Relaxed structures: Fm-3m PbTe(100) on P63/mmc MoS2(0001)

5 cells of PbTe(100) on 12 of MoS2(0001), with [001] along [11-20]; the film is strained by +1.4% and −2.4% in the plane and +0.3% along its normal. The learned potential PET-MAD placed the film on the substrate, for up to three pairs of terminations. DFT then relaxed up to 6 Å on each side of the interface, with the rest of the substrate held and the rest of the film rigid, and the same atoms of each slab alone.

The interface (48 Mo, 35 Pb, 96 S and 35 Te atoms), relaxed in r2SCAN+rVV10:
214
Lattice="6.3495 0 0 -3.1748 16.4966 0 0 0 57.6" pbc="T T F"
S 1.586 0.918 6.546
S 4.761 0.918 6.546
S -0.001 3.667 6.546
S 3.174 3.667 6.546
S 1.586 6.417 6.546
S 4.761 6.417 6.546
S -0.001 9.166 6.546
S 3.174 9.166 6.546
S -1.589 11.916 6.546
S 1.586 11.916 6.546
S -0.001 14.665 6.546
S 3.173 14.665 6.546
Mo -0.002 1.833 8.102
Mo 3.173 1.833 8.102
Mo 1.585 4.583 8.102
Mo 4.76 4.583 8.102
Mo -0.002 7.332 8.102
Mo 3.173 7.332 8.102
Mo -1.59 10.082 8.102
Mo 1.585 10.082 8.102
Mo -0.002 12.831 8.102
Mo 3.173 12.831 8.102
Mo -1.59 15.58 8.102
Mo 1.585 15.58 8.102
S 1.585 0.918 9.658
S 4.76 0.918 9.658
S -0.002 3.668 9.658
S 3.173 3.668 9.658
S 1.585 6.417 9.658
S 4.76 6.417 9.658
S -0.002 9.167 9.658
S 3.173 9.167 9.658
S -1.589 11.916 9.658
S 1.585 11.916 9.658
S -0.002 14.665 9.658
S 3.173 14.665 9.658
S 0 1.833 12.707
S 3.175 1.833 12.707
S 1.587 4.582 12.707
S 4.762 4.582 12.707
S 0 7.332 12.707
S 3.175 7.332 12.707
S -1.587 10.081 12.707
S 1.587 10.081 12.707
S 0 12.831 12.707
S 3.175 12.831 12.707
S -1.587 15.58 12.707
S 1.587 15.58 12.707
Mo 1.587 0.916 14.263
Mo 4.762 0.916 14.263
Mo 0 3.666 14.263
Mo 3.175 3.666 14.263
Mo 1.587 6.415 14.263
Mo 4.762 6.415 14.263
Mo 0 9.165 14.263
Mo 3.175 9.165 14.263
Mo -1.587 11.914 14.263
Mo 1.587 11.914 14.263
Mo 0 14.664 14.263
Mo 3.175 14.664 14.263
S 0 1.833 15.819
S 3.175 1.833 15.819
S 1.587 4.582 15.819
S 4.762 4.582 15.819
S 0 7.332 15.819
S 3.175 7.332 15.819
S -1.587 10.081 15.819
S 1.587 10.081 15.819
S 0 12.831 15.819
S 3.175 12.831 15.819
S -1.587 15.58 15.819
S 1.587 15.58 15.819
S 1.587 0.916 18.909
S 4.762 0.916 18.909
S 0 3.666 18.909
S 3.175 3.666 18.909
S 1.587 6.415 18.909
S 4.762 6.415 18.909
S 0 9.165 18.909
S 3.175 9.165 18.909
S -1.587 11.914 18.909
S 1.587 11.914 18.909
S 0 14.664 18.909
S 3.175 14.664 18.909
Mo 0 1.833 20.464
Mo 3.175 1.833 20.464
Mo 1.587 4.582 20.464
Mo 4.762 4.582 20.464
Mo 0 7.332 20.464
Mo 3.175 7.332 20.464
Mo -1.587 10.081 20.464
Mo 1.587 10.081 20.464
Mo 0 12.831 20.464
Mo 3.175 12.831 20.464
Mo -1.587 15.58 20.464
Mo 1.587 15.58 20.464
S 1.587 0.916 22.02
S 4.762 0.916 22.02
S 0 3.666 22.02
S 3.175 3.666 22.02
S 1.587 6.415 22.02
S 4.762 6.415 22.02
S 0 9.165 22.02
S 3.175 9.165 22.02
S -1.587 11.914 22.02
S 1.587 11.914 22.02
S 0 14.664 22.02
S 3.175 14.664 22.02
S 3.177 1.836 25.049
S 0.012 1.844 25.062
S 1.586 4.598 25.083
S 4.769 4.594 25.076
S 0.007 7.338 25.109
S 3.18 7.337 25.108
S -1.586 10.074 25.116
S 1.593 10.072 25.11
S 0.002 12.812 25.082
S 3.185 12.819 25.094
S -1.591 15.576 25.066
S 1.596 15.569 25.053
Mo 1.596 0.917 26.616
Mo 4.768 0.915 26.596
Mo 0.002 3.666 26.633
Mo 3.178 3.662 26.615
Mo 1.593 11.916 26.646
Mo 0.003 14.665 26.609
Mo 3.176 14.665 26.632
Mo 1.595 6.414 26.66
Mo 4.768 6.411 26.654
Mo 0.003 9.165 26.669
Mo 3.178 9.162 26.674
Mo -1.58 11.914 26.661
S 0.001 1.823 28.176
S 3.194 1.825 28.152
S 1.596 4.564 28.198
S 4.754 4.561 28.184
S 0.005 7.326 28.223
S 3.187 7.315 28.219
S -1.585 10.084 28.231
S 1.589 10.095 28.222
S 3.178 12.844 28.209
S 0.014 12.855 28.188
S -1.577 15.587 28.181
S 1.578 15.593 28.158
Te 2.411 2.062 31.566
Pb 5.611 2.186 31.606
Te -0.693 5.366 31.552
Pb 2.467 5.489 31.593
Te 2.445 8.662 31.552
Pb -0.734 8.776 31.591
Te -0.739 11.943 31.558
Pb 2.455 12.071 31.597
Te 2.491 15.245 31.562
Pb -0.712 15.375 31.6
Pb 2.436 2.097 34.668
Te 5.613 2.059 34.708
Pb -0.708 5.399 34.661
Te 2.465 5.361 34.695
Te -0.723 8.657 34.695
Pb 2.451 8.698 34.66
Pb -0.728 11.992 34.663
Te 2.447 11.957 34.704
Te -0.705 15.255 34.703
Pb 2.471 15.291 34.666
Te 2.455 2.069 38.003
Pb 5.629 2.069 38.003
Te -0.72 5.368 38.003
Pb 2.455 5.368 38.003
Pb -0.72 8.667 38.003
Te 2.455 8.667 38.003
Te -0.72 11.967 38.003
Pb 2.455 11.967 38.003
Pb -0.72 15.266 38.003
Te 2.455 15.266 38.003
Pb 2.455 2.069 41.265
Te 5.629 2.069 41.265
Pb -0.72 5.368 41.265
Te 2.455 5.368 41.265
Te -0.72 8.667 41.265
Pb 2.455 8.667 41.265
Pb -0.72 11.967 41.265
Te 2.455 11.967 41.265
Te -0.72 15.266 41.265
Pb 2.455 15.266 41.265
Te 2.455 2.069 44.527
Pb 5.629 2.069 44.527
Te -0.72 5.368 44.527
Pb 2.455 5.368 44.527
Pb -0.72 8.667 44.527
Te 2.455 8.667 44.527
Te -0.72 11.967 44.527
Pb 2.455 11.967 44.527
Pb -0.72 15.266 44.527
Te 2.455 15.266 44.527
Te 5.634 2.056 47.81
Te 2.459 5.355 47.81
Te -0.716 8.654 47.81
Te 2.459 11.954 47.81
Te -0.716 15.253 47.81
Pb 2.459 2.067 47.918
Pb -0.716 5.366 47.918
Pb 2.459 8.665 47.918
Pb -0.716 11.965 47.918
Pb 2.459 15.264 47.918
Pb 5.626 2.085 50.884
Pb 2.452 5.384 50.884
Pb -0.723 8.684 50.884
Pb 2.452 11.983 50.884
Pb -0.723 15.282 50.884
Te 2.453 2.063 51.046
Te -0.722 5.363 51.046
Te 2.453 8.662 51.046
Te -0.722 11.961 51.046
Te 2.453 15.261 51.046

The strained slab of Fm-3m PbTe(100) alone (35 Pb and 35 Te atoms), relaxed in r2SCAN+rVV10:
70
Lattice="6.3495 0 0 -3.1748 16.4966 0 0 0 33.6" pbc="T T F"
Te 2.46 2.049 7.019
Te -0.718 5.347 7.02
Te 2.459 8.647 7.021
Te -0.716 11.948 7.018
Te 2.456 15.248 7.018
Pb 5.636 2.186 7.174
Pb 2.454 5.483 7.176
Pb -0.714 8.782 7.177
Pb 2.46 12.081 7.173
Pb -0.721 15.383 7.175
Pb 2.463 2.077 10.153
Te 5.638 2.057 10.248
Pb -0.711 5.376 10.154
Pb 2.463 8.674 10.153
Pb -0.71 11.973 10.153
Te -0.712 15.255 10.248
Pb 2.463 15.273 10.153
Te 2.464 5.355 10.251
Te -0.712 8.655 10.252
Te 2.464 11.954 10.25
Te 2.46 2.092 13.539
Pb 5.635 2.092 13.539
Te -0.715 5.392 13.539
Pb 2.46 5.392 13.539
Pb -0.715 8.691 13.539
Te 2.46 8.691 13.539
Te -0.715 11.99 13.539
Pb 2.46 11.99 13.539
Pb -0.715 15.29 13.539
Te 2.46 15.29 13.539
Pb 2.46 2.092 16.801
Te 5.635 2.092 16.801
Pb -0.715 5.392 16.801
Te 2.46 5.392 16.801
Te -0.715 8.691 16.801
Pb 2.46 8.691 16.801
Pb -0.715 11.99 16.801
Te 2.46 11.99 16.801
Te -0.715 15.29 16.801
Pb 2.46 15.29 16.801
Te 2.46 2.092 20.064
Pb 5.635 2.092 20.064
Te -0.715 5.392 20.064
Pb 2.46 5.392 20.064
Pb -0.715 8.691 20.064
Te 2.46 8.691 20.064
Te -0.715 11.99 20.064
Pb 2.46 11.99 20.064
Pb -0.715 15.29 20.064
Te 2.46 15.29 20.064
Te 5.639 2.079 23.347
Te 2.464 5.378 23.347
Te -0.71 8.678 23.347
Te 2.464 11.977 23.347
Te -0.71 15.276 23.347
Pb 2.464 2.09 23.454
Pb -0.711 5.39 23.454
Pb 2.464 8.689 23.454
Pb -0.711 11.988 23.454
Pb 2.464 15.287 23.454
Pb 5.632 2.109 26.42
Pb 2.457 5.408 26.42
Pb -0.718 8.707 26.42
Pb 2.457 12.007 26.42
Pb -0.718 15.306 26.42
Te 2.458 2.087 26.582
Te -0.716 5.386 26.582
Te 2.458 8.685 26.582
Te -0.716 11.985 26.582
Te 2.458 15.284 26.582
